Relaxed crystal structures

La3PtCl3 (I4132), relaxed in r2SCAN+rVV10:
{"group": "I4_132", "cell": {"a": 11.92}, "sites": [["La", "24g", 0.125, 0.1175, 0.3675], ["Pt", "8a", 0.125, 0.125, 0.125], ["Cl", "24h", 0.125, 0.3791, 0.8709]]}

La3SiBr3 (I4132), relaxed in r2SCAN+rVV10:
{"group": "I4_132", "cell": {"a": 12.17}, "sites": [["La", "24g", 0.125, 0.1163, 0.3663], ["Si", "8a", 0.125, 0.125, 0.125], ["Br", "24h", 0.125, 0.3821, 0.8679]]}

PbLa3I3 (I4132), relaxed in r2SCAN+rVV10:
{"group": "I4_132", "cell": {"a": 12.936}, "sites": [["Pb", "8a", 0.125, 0.125, 0.125], ["La", "24g", 0.125, 0.1184, 0.3684], ["I", "24h", 0.125, 0.3832, 0.8668]]}

La3SiCl3 (I4132), relaxed in r2SCAN+rVV10:
{"group": "I4_132", "cell": {"a": 11.885}, "sites": [["La", "24g", 0.125, 0.1204, 0.3704], ["Si", "8a", 0.125, 0.125, 0.125], ["Cl", "24h", 0.125, 0.3779, 0.8721]]}

Pr3GeCl3 (I4132), relaxed in r2SCAN+rVV10:
{"group": "I4_132", "cell": {"a": 11.733}, "sites": [["Pr", "24g", 0.125, 0.1206, 0.3706], ["Ge", "8a", 0.125, 0.125, 0.125], ["Cl", "24h", 0.125, 0.3787, 0.8713]]}

La3GeCl3 (I4132), relaxed in r2SCAN+rVV10:
{"group": "I4_132", "cell": {"a": 11.914}, "sites": [["La", "24g", 0.125, 0.1213, 0.3713], ["Ge", "8a", 0.125, 0.125, 0.125], ["Cl", "24h", 0.125, 0.3778, 0.8722]]}

La3IrCl3 (I4132), relaxed in r2SCAN+rVV10:
{"group": "I4_132", "cell": {"a": 11.855}, "sites": [["La", "24g", 0.125, 0.1153, 0.3653], ["Ir", "8a", 0.125, 0.125, 0.125], ["Cl", "24h", 0.125, 0.3795, 0.8705]]}

La3AuCl3 (I4132), relaxed in r2SCAN+rVV10:
{"group": "I4_132", "cell": {"a": 11.974}, "sites": [["La", "24g", 0.125, 0.1227, 0.3727], ["Au", "8a", 0.125, 0.125, 0.125], ["Cl", "24h", 0.125, 0.3792, 0.8708]]}

La3PdCl3 (I4132), relaxed in r2SCAN+rVV10:
{"group": "I4_132", "cell": {"a": 11.87}, "sites": [["La", "24g", 0.125, 0.1195, 0.3695], ["Pd", "8a", 0.125, 0.125, 0.125], ["Cl", "24h", 0.125, 0.3811, 0.8689]]}
